Relaxed point defects in AgLuCu3In3Si4S16 (P-4)

Each is one defect in a periodic cell, named by the atoms that it adds and removes. Nearby atoms may have rearranged, and its site needn't be the most stable one. Unless it was free, the lattice is the bulk crystal's, which may come from another functional.

Lu in place of one S atom (Ag4Cu12In12Lu5S63Si16, charge +3), relaxed in r2SCAN:
112
Lattice="11.3084 0 0 0 11.3084 0 0 0 19.7892" pbc="T T T"
Ag 6 5.698 0.595
Ag 0.78 0.644 0.891
S 10.218 3.745 1.216
S 6.905 7.824 1.243
S 6.996 1.548 1.353
S 4.333 4.019 1.473
S 1.364 7.209 1.47
S 10.299 9.941 1.594
S 4.252 10.09 1.741
Si 0.065 2.44 2.466
Si 5.821 2.902 2.462
Si 0.025 8.422 2.574
Si 5.711 8.735 2.715
Lu 2.544 0.41 3.192
S 1.35 3.863 3.504
S 7.133 4.136 3.602
S 9.96 7.189 3.638
S 4.41 7.323 3.634
S 9.854 1.568 3.75
S 7.14 9.836 3.816
S 4.652 1.74 3.933
S 1.26 9.554 3.996
Cu 2.875 2.985 4.89
In 0.012 5.505 4.936
Cu 8.473 2.894 5.016
In 5.707 5.654 5.024
Cu 8.541 8.406 5.029
Cu 2.958 8.392 5.061
In 11.007 11.264 5.187
In 5.854 11.241 5.375
S 1.844 1.108 5.893
S 4.079 4.275 6.329
S 1.617 6.919 6.254
S 9.706 4.27 6.379
S 7.275 7.022 6.362
S 4.139 9.81 6.431
S 7.367 1.455 6.497
S 9.622 9.835 6.534
Si 2.805 5.607 7.439
Si 2.871 11.213 7.434
Si 8.486 5.65 7.48
Si 8.49 0.01 7.614
S 4.143 1.236 8.481
S 1.419 4.372 8.491
S 1.413 10.097 8.485
S 9.893 1.222 8.634
S 7.093 4.448 8.563
S 4.138 6.834 8.553
S 9.829 6.873 8.581
S 7.066 10.125 8.634
Cu 11.299 5.61 9.84
Cu 5.544 0.032 9.88
In 2.767 2.813 9.899
In 8.428 2.827 9.922
Cu 5.603 5.629 9.883
In 8.412 8.435 9.93
In 2.753 8.45 9.872
Cu 0.025 11.285 9.927
S 6.799 1.431 11.21
S 4.385 4.176 11.213
S 10.066 4.195 11.191
S 1.159 7.083 11.188
S 6.738 7.132 11.234
S 10.038 9.84 11.191
S 4.306 9.892 11.178
S 1.207 1.44 11.266
Si 5.59 2.796 12.315
Si 11.251 2.823 12.306
Si 11.233 8.45 12.274
Si 5.514 8.533 12.294
S 9.829 7.211 13.324
S 9.861 1.627 13.401
S 6.986 4.01 13.392
S 1.272 4.059 13.437
S 4.139 7.32 13.399
S 1.278 9.694 13.364
S 6.872 9.726 13.432
S 4.204 1.626 13.459
In 5.598 5.688 14.555
Cu 8.38 8.443 14.606
Cu 2.669 2.772 14.731
In 11.134 5.622 14.724
Cu 2.674 8.511 14.734
In 11.218 11.291 14.688
Cu 8.449 2.848 14.752
In 5.498 11.298 14.816
S 3.855 4.436 15.909
S 9.605 9.836 15.943
S 7.152 7.015 15.966
S 1.393 1.429 16.11
S 7.25 1.362 16.067
S 1.343 7.151 16.059
S 3.778 9.989 16.13
S 9.566 4.272 16.213
Si 8.27 11.088 17.035
Si 2.58 5.791 17.061
Si 2.696 0.17 17.223
Si 8.304 5.725 17.165
S 6.819 9.802 17.903
S 4.158 1.343 18.198
S 1.653 4.339 18.259
S 6.963 4.439 18.344
S 4.065 6.783 18.271
S 9.54 6.881 18.438
Lu 4.226 3.854 18.598
S 9.516 0.413 18.662
S 1.529 10.449 18.728
Lu 8.552 2.66 19.431
Lu 8.686 9.074 19.53
Ag 0.058 5.652 19.736
Ag 5.696 11.243 19.652
Lu 2.943 8.577 19.774

Lu in place of one S atom (Ag4Cu12In12Lu5S63Si16, charge -1), loosely relaxed in r2SCAN:
112
Lattice="11.3084 0 0 0 11.3084 0 0 0 19.7892" pbc="T T T"
Lu 8.425 2.747 0.017
Lu 2.888 2.819 0.021
Ag 5.688 0.007 0.077
Ag 5.697 5.645 0.06
S 10.068 9.822 1.402
S 1.245 1.573 1.528
S 9.973 4.131 1.509
S 1.286 7.205 1.516
S 4.354 4.18 1.616
S 6.938 7.188 1.613
S 4.413 9.734 1.608
S 6.835 1.609 1.67
Si 11.265 2.866 2.619
Si 0.009 8.549 2.552
Si 5.588 2.922 2.809
Si 5.666 8.445 2.774
S 9.912 7.361 3.618
S 1.379 9.774 3.643
S 9.927 1.631 3.737
S 1.306 4.104 3.708
S 7.016 9.813 3.732
S 4.225 1.696 3.915
S 4.367 7.216 3.925
S 6.89 4.128 3.972
In 0.001 5.823 4.962
Cu 2.772 8.464 4.968
Cu 8.6 8.707 4.951
In 11.295 11.296 5.017
Cu 2.641 2.902 5.14
Cu 8.484 2.855 5.055
In 5.662 0.051 5.157
In 5.543 5.584 5.645
S 7.459 7.191 6.186
S 1.395 7.278 6.334
S 3.943 9.962 6.281
S 7.368 1.363 6.414
S 9.762 4.334 6.365
S 9.804 9.942 6.446
S 1.531 1.382 6.483
S 3.482 4.407 6.616
Si 8.374 5.754 7.406
Si 8.553 11.302 7.534
Si 2.917 11.296 7.568
Si 2.255 5.837 7.746
S 6.713 4.569 7.958
Lu 0.114 3.072 8.198
S 4.38 1.106 8.538
S 3.993 6.911 8.547
S 1.48 10.146 8.627
S 7.151 10.051 8.552
S 9.754 6.651 8.743
S 9.702 1.214 8.861
Cu 0.646 5.66 9.419
In 2.794 2.865 9.632
Cu 5.578 5.62 9.72
In 8.476 8.451 9.9
Cu 0.089 0.139 9.991
In 2.872 8.57 9.962
Cu 5.734 11.244 9.962
In 8 3.679 10.408
S 10.893 3.958 10.632
S 4.495 4.075 11.111
S 6.778 7.065 11.103
S 1.28 7.08 11.157
S 10.132 9.787 11.2
S 4.464 9.868 11.307
S 1.545 1.169 11.444
S 6.871 1.308 11.375
Si 0.356 2.706 12.204
Si 5.6 2.68 12.293
Si 5.642 8.405 12.309
Si 11.306 8.378 12.274
S 10.041 1.748 13.26
S 9.929 7.126 13.33
S 6.981 3.966 13.4
S 1.529 4.055 13.4
S 4.262 7.187 13.392
S 1.354 9.551 13.427
S 7.062 9.557 13.402
S 4.22 1.608 13.505
In 0.011 0.028 14.549
In 5.696 11.271 14.592
Cu 8.548 2.836 14.65
In 0.051 5.577 14.675
In 5.657 5.592 14.696
Cu 2.869 8.42 14.748
Cu 8.555 8.384 14.704
Cu 2.828 2.844 14.827
S 7.307 1.335 15.926
S 9.737 9.954 15.948
S 1.583 1.322 16.027
S 9.734 4.258 16.033
S 1.62 6.965 16.049
S 7.278 6.968 16.017
S 4.087 9.929 15.998
S 4.096 4.259 16.121
Si 8.507 5.624 17.119
Si 2.842 11.274 17.088
Si 8.509 11.302 17.056
Si 2.852 5.633 17.165
S 9.765 1.291 18.183
S 9.78 6.928 18.216
S 1.556 10.003 18.207
S 7.201 10.085 18.227
S 4.128 1.21 18.252
S 1.557 4.376 18.293
S 7.214 4.379 18.27
S 4.16 6.901 18.265
Ag 0.063 0.077 19.678
Ag 11.288 5.67 19.783
Lu 2.883 8.494 19.784
Lu 8.434 8.46 19.766

Lu in place of one S atom (Ag4Cu12In12Lu5S63Si16, charge -3), loosely relaxed in r2SCAN:
112
Lattice="11.3084 0 0 0 11.3084 0 0 0 19.7892" pbc="T T T"
Ag 0.082 0.197 0.013
Lu 2.676 2.86 0.045
Ag 5.54 5.53 0.076
Lu 8.242 2.974 0.551
S 10.537 3.901 1.22
S 6.78 7.321 1.436
S 1.258 7.183 1.519
S 10.053 9.813 1.456
S 6.647 1.214 1.611
S 4.341 3.964 1.619
S 1.548 1.308 1.75
S 4.182 9.785 1.685
Si 0.209 2.701 2.648
Si 11.216 8.448 2.578
Si 5.74 2.754 2.725
Si 5.53 8.478 2.718
S 7.41 4.021 3.061
S 10.025 1.57 3.649
S 9.81 7.224 3.613
S 4.304 7.082 3.698
S 1.401 4.03 3.792
S 1.281 9.523 3.761
S 6.886 9.703 3.836
S 4.601 2.024 4.437
Cu 8.511 2.922 4.788
Cu 2.641 8.048 4.925
In 11.215 5.674 4.968
Cu 8.484 8.504 5.014
In 0.038 11.256 5.024
In 5.738 5.448 5.123
Cu 2.725 3.218 5.499
In 5.538 11.086 5.49
S 7.464 1.439 6.224
S 3.749 9.491 6.246
S 1.687 1.242 6.284
S 9.589 4.328 6.263
S 1.565 6.717 6.397
S 7.289 7.158 6.427
S 9.71 9.984 6.353
Lu 5.2 3.206 7.025
Si 2.525 4.851 7.123
Si 8.491 5.756 7.419
Si 2.774 11.038 7.356
Si 8.623 0.123 7.487
S 4.651 0.745 7.838
S 4.415 5.568 7.859
S 10.002 1.3 8.587
S 7.216 4.454 8.639
S 9.887 6.839 8.603
S 7.257 10.216 8.569
S 1.181 4.276 8.675
S 1.567 10.184 8.784
In 3.248 8.082 9.617
Cu 5.672 0.051 9.821
In 3.053 2.756 9.76
Cu 5.516 5.663 9.948
In 8.555 8.512 9.859
Cu 0.056 0.093 9.995
In 8.621 2.833 9.974
Cu 0.035 5.719 9.996
S 6.763 1.648 11.111
S 6.762 7.295 11.083
S 10.093 9.888 11.23
S 10.084 4.261 11.328
S 1.185 7.126 11.348
S 4.442 10.115 11.278
S 1.226 1.514 11.353
S 4.374 4.479 11.51
Si 5.652 3.046 12.325
Si 11.285 8.477 12.329
Si 5.667 8.752 12.252
Si 11.304 2.841 12.372
S 4.327 1.756 13.421
S 7.13 4.119 13.444
S 4.33 7.507 13.393
S 9.853 1.68 13.47
S 1.319 4.083 13.501
S 9.847 7.394 13.53
S 1.299 9.748 13.455
S 7.117 9.792 13.465
In 5.667 5.782 14.553
In 11.229 0.046 14.715
In 5.681 0.105 14.663
Cu 2.842 2.895 14.746
In 11.257 5.744 14.708
Cu 2.822 8.602 14.726
Cu 8.479 2.894 14.838
Cu 8.448 8.585 14.901
S 1.552 1.442 16.015
S 4.121 4.397 15.963
S 1.637 7.084 16.016
S 4.037 10.075 16.028
S 7.184 1.487 16.124
S 9.717 4.345 16.131
S 7.214 7.016 16.114
S 9.642 10.11 16.216
Si 2.779 0.1 17.106
Si 2.87 5.705 17.069
Si 8.44 5.656 17.211
Si 8.356 0.144 17.287
S 1.555 4.395 18.095
S 1.49 10.126 18.216
S 7.003 10.075 18.194
S 4.033 1.378 18.26
S 4.116 6.926 18.294
S 9.7 6.985 18.299
S 7.227 4.373 18.404
S 9.472 1.351 18.631
Ag 0.172 5.833 19.579
Lu 8.38 8.608 19.748
Ag 5.33 11.146 19.74
Lu 2.776 8.533 19.759

Lu in place of one S atom (Ag4Cu12In12Lu5S63Si16, charge +2, atomic moments summing to 0.6 μB), loosely relaxed in r2SCAN:
112
Lattice="11.3084 0 0 0 11.3084 0 0 0 19.7892" pbc="T T T"
Ag 5.57 0.079 0.016
Lu 8.375 2.76 0.029
S 10.042 4.108 1.436
S 6.861 7.189 1.438
S 1.285 7.201 1.538
S 10.049 9.789 1.544
S 1.296 1.517 1.572
S 4.357 9.835 1.595
S 6.778 1.556 1.715
S 4.31 4.163 1.678
Si 11.279 2.838 2.58
Si 0.004 8.485 2.632
Si 5.648 8.47 2.592
Si 5.741 3.061 2.753
S 9.904 1.659 3.721
S 1.33 4.093 3.665
S 7.126 4.316 3.733
S 9.957 7.248 3.738
S 4.284 7.311 3.739
S 7.074 9.683 3.663
S 1.349 9.703 3.772
S 4.557 2.069 4.382
Cu 2.435 2.533 4.81
Cu 8.422 2.954 5.015
Cu 8.509 8.484 5.018
In 5.65 11.14 4.984
In 11.227 11.299 4.993
In 0.027 5.686 5.087
Cu 2.783 8.448 5.051
In 5.477 5.752 5.249
S 7.319 1.316 6.271
S 1.479 1.376 6.423
S 9.706 4.292 6.394
S 1.788 6.851 6.359
S 7.304 7.117 6.396
S 3.991 9.949 6.365
S 9.681 9.945 6.386
Lu 5.35 3.103 6.838
Si 2.774 0.013 7.434
Si 3.057 5.419 7.425
Si 8.501 5.717 7.406
Si 8.525 11.297 7.539
S 4.167 1.334 8.528
S 7.091 4.4 8.516
S 4.256 6.853 8.518
S 9.868 1.254 8.572
S 1.489 4.419 8.571
S 9.839 6.835 8.607
S 1.485 10.134 8.605
S 7.094 10.13 8.566
Cu 5.63 0.034 9.863
Cu 11.287 0.009 9.9
Cu 0.034 5.632 9.873
Cu 5.633 5.636 9.852
In 2.845 8.413 9.854
In 8.461 8.477 9.902
In 8.504 2.78 9.995
In 2.71 2.901 10.061
S 6.827 1.451 11.21
S 4.45 4.211 11.219
S 10.111 4.198 11.198
S 1.21 7.11 11.196
S 6.85 7.103 11.188
S 4.426 9.85 11.151
S 10.081 9.849 11.187
S 1.19 1.408 11.274
Si 5.64 2.834 12.345
Si 11.278 2.808 12.349
Si 5.637 8.49 12.288
Si 11.299 8.481 12.302
S 4.257 1.611 13.391
S 9.883 1.601 13.395
S 1.349 4.042 13.391
S 7.027 4.054 13.389
S 4.249 7.283 13.36
S 9.909 7.272 13.372
S 1.355 9.702 13.385
S 7.022 9.696 13.368
Cu 2.803 2.827 14.716
Cu 8.455 2.831 14.732
In 5.628 5.679 14.692
In 11.277 5.669 14.711
Cu 2.809 8.489 14.706
Cu 8.452 8.474 14.717
In 5.64 11.294 14.704
In 11.268 11.288 14.717
S 1.569 1.367 16.01
S 7.224 1.374 16.024
S 4.032 4.296 16.002
S 9.688 4.282 16.026
S 1.593 7.023 16.015
S 7.237 7.012 16.035
S 4.025 9.946 16.026
S 9.651 9.946 16.044
Si 2.796 0.011 17.106
Si 8.445 0.022 17.137
Si 8.467 5.643 17.124
Si 2.808 5.651 17.109
S 4.087 1.303 18.209
S 9.744 1.29 18.246
S 1.511 4.378 18.212
S 7.18 4.366 18.249
S 4.107 6.9 18.239
S 9.769 6.927 18.203
S 1.505 10.052 18.221
S 7.143 10.108 18.292
Ag 0.032 5.719 19.74
Lu 8.487 8.498 19.748
Ag 0.004 0.036 19.77
Lu 2.829 2.866 19.784
Ag 5.56 5.528 19.773
Lu 2.835 8.515 19.763

Lu in place of one Ag atom (Ag3Cu12In12Lu5S64Si16, charge +2), loosely relaxed in r2SCAN:
112
Lattice="11.3084 0 0 0 11.3084 0 0 0 19.7892" pbc="T T T"
Ag 5.649 5.654 0.001
Ag 5.657 11.305 0.033
Lu 8.362 2.985 0.073
Lu 2.948 8.324 0.074
S 1.284 1.639 1.432
S 10.023 9.669 1.435
S 6.893 1.551 1.563
S 4.398 4.18 1.626
S 10.046 4.173 1.565
S 1.261 7.136 1.566
S 6.908 7.128 1.623
S 4.414 9.76 1.565
Si 5.645 2.835 2.721
Si 11.279 2.888 2.705
Si 0.029 8.42 2.707
Si 5.662 8.473 2.72
S 9.965 1.563 3.707
S 1.346 9.745 3.707
S 4.273 1.593 3.77
S 1.367 4.048 3.779
S 7.029 4.042 3.791
S 4.279 7.266 3.792
S 9.939 7.259 3.778
S 7.035 9.713 3.77
Cu 8.512 2.795 5.049
In 5.654 -0.001 5.122
Cu 2.832 2.82 5.08
In 5.654 5.653 5.128
Cu 2.796 8.513 5.05
Cu 8.477 8.488 5.081
In 0 -0.001 5.166
In -0.001 5.654 5.157
S 1.612 1.388 6.417
S 7.287 1.373 6.39
S 4.03 4.281 6.405
S 9.691 4.257 6.4
S 1.617 7.049 6.402
S 7.277 7.026 6.405
S 4.02 9.936 6.39
S 9.696 9.921 6.418
Si 2.828 0.003 7.507
Si 8.477 5.64 7.5
Si 2.832 5.667 7.502
Si 8.479 11.307 7.508
S 4.209 1.221 8.576
S 9.855 1.217 8.585
S 1.446 4.449 8.57
S 7.093 4.427 8.573
S 4.215 6.881 8.573
S 9.86 6.859 8.571
S 1.455 10.093 8.587
S 7.1 10.087 8.576
Cu 0 0.001 9.894
Cu 5.654 0 9.892
In 2.827 2.837 9.884
In 8.472 2.828 9.897
Cu 0 5.654 9.894
Cu 5.654 5.654 9.893
In 2.838 8.48 9.899
In 8.483 8.472 9.886
S 1.217 1.458 11.206
S 6.86 1.452 11.22
S 4.427 4.21 11.217
S 10.086 4.206 11.216
S 1.223 7.102 11.216
S 6.883 7.096 11.216
S 4.449 9.857 11.22
S 10.092 9.853 11.207
Si 5.641 2.832 12.292
Si 11.305 2.829 12.286
Si 0.003 8.479 12.284
Si 5.669 8.476 12.29
S 4.252 1.619 13.388
S 9.917 1.614 13.376
S 1.375 4.021 13.403
S 7.031 4.033 13.384
S 4.279 7.275 13.383
S 9.933 7.288 13.402
S 1.392 9.693 13.374
S 7.057 9.69 13.386
In 0.002 0 14.616
In 5.655 0.001 14.618
Cu 2.795 2.797 14.738
Cu 8.486 2.833 14.705
In -0.001 5.655 14.664
In 5.655 5.655 14.658
Cu 2.824 8.475 14.703
Cu 8.514 8.512 14.736
S 7.255 1.364 16.007
S 4.044 4.281 15.999
S 9.712 4.277 16.02
S 1.596 7.032 16.018
S 7.264 7.029 15.998
S 4.055 9.943 16.006
S 1.565 1.337 16.084
S 9.746 9.969 16.081
Si 2.894 0.025 17.083
Si 8.472 5.649 17.07
Si 2.837 5.663 17.07
Si 8.42 11.282 17.082
S 4.172 1.261 18.226
S 1.549 4.416 18.225
S 7.129 4.402 18.168
S 4.182 6.912 18.164
S 9.759 6.9 18.221
S 7.14 10.046 18.223
S 9.666 1.296 18.348
S 1.645 10.012 18.347
Lu 2.982 2.948 19.718
Lu 8.328 8.362 19.72
Ag 11.305 5.657 19.754
Lu 0 11.306 19.775

Lu in place of one Ag atom (Ag3Cu12In12Lu5S64Si16, charge +1, atomic moments summing to 0.5 μB), loosely relaxed in r2SCAN:
112
Lattice="11.3084 0 0 0 11.3084 0 0 0 19.7892" pbc="T T T"
Ag 5.651 5.655 0.003
Ag 11.306 5.656 0
Ag 5.655 11.306 0.001
Lu 8.43 2.955 0.078
Lu 2.88 8.353 0.08
S 1.211 1.678 1.436
S 10.096 9.63 1.438
S 6.896 1.547 1.551
S 4.38 4.147 1.586
S 10.01 4.224 1.629
S 1.297 7.083 1.63
S 6.927 7.161 1.586
S 4.412 9.763 1.553
Si 5.638 2.832 2.693
Si 11.268 2.928 2.728
Si 0.04 8.38 2.73
Si 5.67 8.478 2.694
S 9.951 1.589 3.73
S 1.357 9.718 3.732
S 4.272 1.596 3.767
S 7.014 4.039 3.784
S 1.363 4.067 3.832
S 9.945 7.241 3.833
S 4.295 7.27 3.784
S 7.037 9.712 3.768
In 0 0 5.125
In 5.654 -0.001 5.104
Cu 2.84 2.819 5.093
Cu 8.494 2.807 5.061
In 5.654 5.654 5.114
Cu 2.815 8.501 5.061
Cu 8.469 8.489 5.094
In 0 5.654 5.199
S 1.612 1.377 6.412
S 7.273 1.372 6.397
S 9.68 4.248 6.428
S 4.04 4.285 6.416
S 7.268 7.022 6.416
S 1.628 7.06 6.428
S 4.035 9.935 6.398
S 9.696 9.933 6.412
Si 2.83 -0.001 7.501
Si 8.479 0.001 7.501
Si 8.471 5.638 7.509
Si 2.838 5.671 7.508
S 4.208 1.22 8.575
S 9.854 1.215 8.586
S 7.09 4.425 8.585
S 1.453 4.451 8.576
S 4.218 6.884 8.584
S 9.857 6.858 8.576
S 1.454 10.094 8.586
S 7.101 10.089 8.575
Cu 0 0.001 9.894
Cu 5.654 0 9.89
In 2.825 2.83 9.882
In 8.477 2.826 9.899
Cu 0 5.654 9.897
Cu 5.653 5.654 9.893
In 2.831 8.483 9.897
In 8.484 8.478 9.883
S 1.215 1.46 11.207
S 6.857 1.457 11.215
S 4.423 4.213 11.207
S 10.089 4.203 11.217
S 1.22 7.106 11.216
S 6.885 7.095 11.205
S 10.095 9.849 11.206
S 4.451 9.85 11.215
Si 0.001 2.83 12.295
Si 5.637 2.839 12.287
Si 0 8.479 12.295
Si 5.672 8.469 12.286
S 4.244 1.628 13.365
S 9.927 1.613 13.381
S 1.377 4.032 13.399
S 7.027 4.042 13.373
S 4.282 7.266 13.373
S 9.932 7.277 13.399
S 1.382 9.696 13.38
S 7.064 9.681 13.364
In 5.655 0.001 14.584
In 0 0 14.657
Cu 2.805 2.809 14.731
Cu 8.489 2.843 14.69
In 0 5.654 14.682
In 5.655 5.654 14.67
Cu 2.821 8.466 14.69
Cu 8.503 8.501 14.729
S 7.235 1.368 15.954
S 4.041 4.294 16.004
S 9.71 4.278 16.021
S 1.599 7.031 16.02
S 7.267 7.016 16.003
S 4.075 9.941 15.953
S 1.59 1.342 16.067
S 9.719 9.965 16.065
Si 2.934 0.025 17.064
Si 8.475 5.644 17.095
Si 2.833 5.667 17.095
Si 8.377 11.282 17.063
S 4.221 1.29 18.162
S 1.545 4.413 18.236
S 7.153 4.389 18.198
S 4.157 6.923 18.195
S 9.764 6.899 18.233
S 7.089 10.017 18.161
S 9.623 1.252 18.33
S 1.687 10.056 18.331
Lu 2.936 2.865 19.71
Lu 8.372 8.443 19.711
Lu -0.001 11.307 19.757

Lu in place of one Cu atom (Ag4Cu11In12Lu5S64Si16, charge +2), loosely relaxed in r2SCAN:
112
Lattice="11.3084 0 0 0 11.3084 0 0 0 19.7892" pbc="T T T"
Lu 8.481 2.822 0.015
Ag 0.001 5.654 0
Ag 5.655 5.654 -0.002
Lu 2.828 8.486 0.014
S 1.265 1.526 1.546
S 4.364 4.147 1.543
S 6.944 7.161 1.544
S 10.044 9.782 1.545
S 6.899 1.528 1.56
S 10.042 4.137 1.562
S 1.267 7.172 1.563
S 4.409 9.781 1.56
Si 0.002 2.827 2.643
Si 5.628 2.844 2.635
Si -0.001 8.482 2.643
Si 5.68 8.465 2.634
S 4.248 1.623 3.728
S 9.933 1.607 3.743
S 7.011 4.053 3.732
S 4.298 7.257 3.733
S 1.377 9.703 3.742
S 7.06 9.686 3.728
S 1.37 4.028 3.763
S 9.938 7.281 3.762
In 5.654 0.001 4.937
In 0.001 0.001 5.011
Cu 8.473 2.84 5.025
In -0.001 5.655 5.026
In 5.655 5.655 5.041
Cu 2.836 8.47 5.025
Cu 2.807 2.811 5.08
Cu 8.504 8.501 5.081
S 7.211 1.389 6.323
S 4.098 9.921 6.322
S 1.599 1.34 6.444
S 4.039 4.279 6.38
S 9.703 4.27 6.361
S 1.605 7.039 6.361
S 7.271 7.031 6.381
S 9.711 9.97 6.444
Si 8.387 0.014 7.403
Si 8.491 5.641 7.429
Si 2.82 5.669 7.43
Si 2.924 11.297 7.403
S 9.681 1.368 8.525
S 1.448 4.453 8.54
S 7.084 4.462 8.542
S 4.226 6.85 8.542
S 9.863 6.858 8.54
S 1.63 9.943 8.527
S 4.251 1.192 8.555
S 7.06 10.119 8.556
In 2.986 2.954 9.753
In 8.325 8.357 9.754
Lu 0.001 0.002 9.917
Cu 5.654 0.001 9.927
Cu 0.001 5.656 9.856
Cu 5.655 5.657 9.892
In 8.363 2.981 10.022
In 2.947 8.33 10.024
S 6.86 1.453 11.246
S 4.463 4.227 11.243
S 10.119 4.249 11.232
S 1.192 7.061 11.233
S 6.848 7.083 11.244
S 4.45 9.858 11.248
S 1.387 1.646 11.27
S 9.926 9.664 11.271
Si 5.644 2.822 12.357
Si 0.021 2.931 12.384
Si 11.293 8.38 12.386
Si 5.667 8.488 12.358
S 9.976 1.598 13.334
S 1.338 9.712 13.336
S 4.27 1.611 13.426
S 7.036 4.04 13.406
S 4.276 7.27 13.408
S 7.042 9.699 13.426
S 1.393 4.104 13.471
S 9.921 7.206 13.473
Cu 8.505 2.803 14.696
In 5.656 5.654 14.741
Cu 2.807 8.507 14.696
In 0.003 0.001 14.773
In 5.656 0.001 14.753
Cu 2.841 2.839 14.756
Cu 8.472 8.471 14.757
In 0.004 5.654 14.857
S 1.606 1.378 16.042
S 7.283 1.366 16.02
S 4.029 9.943 16.019
S 9.706 9.934 16.042
S 9.689 4.247 16.061
S 4.056 4.3 16.053
S 7.256 7.009 16.054
S 1.624 7.064 16.061
Si 2.828 0.001 17.14
Si 8.483 0 17.141
Si 2.845 5.681 17.15
Si 8.466 5.627 17.151
S 4.137 1.268 18.22
S 9.781 1.266 18.237
S 1.53 4.408 18.222
S 7.163 4.364 18.243
S 4.148 6.945 18.241
S 9.781 6.9 18.223
S 1.529 10.044 18.236
S 7.173 10.041 18.221
Ag 0 0 19.785
Ag 5.655 -0.001 19.783
Lu 2.822 2.828 19.772
Lu 8.486 8.48 19.772

Lu in place of one Cu atom (Ag4Cu11In12Lu5S64Si16, charge +1, atomic moments summing to 0.7 μB), loosely relaxed in r2SCAN:
112
Lattice="11.3084 0 0 0 11.3084 0 0 0 19.7892" pbc="T T T"
Lu 8.48 2.821 0.024
Ag 0.002 5.653 0.011
Lu 2.829 8.488 0.024
S 1.259 1.533 1.533
S 4.363 4.143 1.536
S 6.945 7.167 1.538
S 10.051 9.777 1.531
S 6.897 1.53 1.559
S 10.037 4.138 1.567
S 1.273 7.17 1.568
S 4.413 9.78 1.558
Si 5.625 2.844 2.637
Si 11.307 2.825 2.645
Si 0.002 8.483 2.644
Si 5.684 8.466 2.638
S 4.249 1.611 3.713
S 9.936 1.598 3.739
S 1.366 4.032 3.75
S 7 4.054 3.734
S 4.307 7.256 3.733
S 9.942 7.278 3.749
S 1.371 9.711 3.739
S 7.06 9.699 3.715
In 0 0.001 5.039
In 5.654 0.001 4.953
Cu 8.472 2.837 5.014
In 0.001 5.655 5.034
Cu 2.835 8.473 5.013
Cu 2.801 2.799 5.056
In 5.653 5.655 5.073
Cu 8.507 8.508 5.057
S 7.222 1.384 6.314
S 9.697 4.272 6.345
S 1.612 7.037 6.344
S 4.084 9.927 6.314
S 1.607 1.352 6.426
S 4.025 4.26 6.35
S 7.285 7.045 6.352
S 9.701 9.96 6.425
Si 8.404 0.018 7.413
Si 8.474 5.637 7.421
Si 2.837 5.669 7.417
Si 2.903 11.292 7.414
S 4.248 1.194 8.541
S 9.678 1.365 8.524
S 1.456 4.457 8.522
S 7.068 4.458 8.493
S 4.247 6.849 8.481
S 9.856 6.852 8.522
S 1.63 9.947 8.527
S 7.063 10.115 8.543
In 2.982 2.952 9.747
In 8.33 8.356 9.748
Cu 0 5.653 9.824
Lu 0 0.002 9.893
Cu 5.658 0.003 9.905
Cu 5.654 5.656 9.852
In 8.339 3.009 10.107
In 2.978 8.297 10.109
S 4.478 4.216 11.223
S 6.831 7.094 11.224
S 6.813 1.384 11.292
S 1.381 1.657 11.261
S 10.171 4.314 11.278
S 1.134 6.992 11.28
S 9.929 9.653 11.261
S 4.505 9.934 11.297
Si 5.627 2.793 12.353
Si 0.042 2.964 12.388
Si 11.265 8.343 12.388
Si 5.687 8.521 12.355
S 9.988 1.621 13.33
S 1.321 9.686 13.329
S 7.025 4.025 13.394
S 4.288 7.287 13.395
S 4.239 1.634 13.467
S 1.424 4.09 13.519
S 9.884 7.218 13.521
S 7.076 9.678 13.469
In 0.002 0 14.738
In 5.657 0.001 14.711
Cu 8.505 2.805 14.687
In 5.657 5.656 14.714
Cu 2.806 8.505 14.687
Cu 2.841 2.841 14.814
In 0 5.654 14.835
Cu 8.472 8.47 14.817
S 7.281 1.363 16.008
S 4.03 9.948 16.007
S 1.589 1.365 16.061
S 9.687 4.246 16.059
S 4.071 4.315 16.076
S 7.241 6.996 16.079
S 1.624 7.062 16.058
S 9.724 9.946 16.062
Si 8.482 0.008 17.135
Si 2.83 11.303 17.135
Si 8.464 5.616 17.153
Si 2.849 5.694 17.153
S 4.138 1.265 18.219
S 9.774 1.274 18.243
S 1.536 4.42 18.231
S 9.776 6.89 18.232
S 1.538 10.039 18.243
S 7.175 10.045 18.219
S 7.165 4.353 18.253
S 4.148 6.957 18.253
Ag 0.002 0.003 19.774
Ag 5.656 0.001 19.779
Lu 2.824 2.827 19.766
Ag 5.655 5.654 19.787
Lu 8.485 8.481 19.767
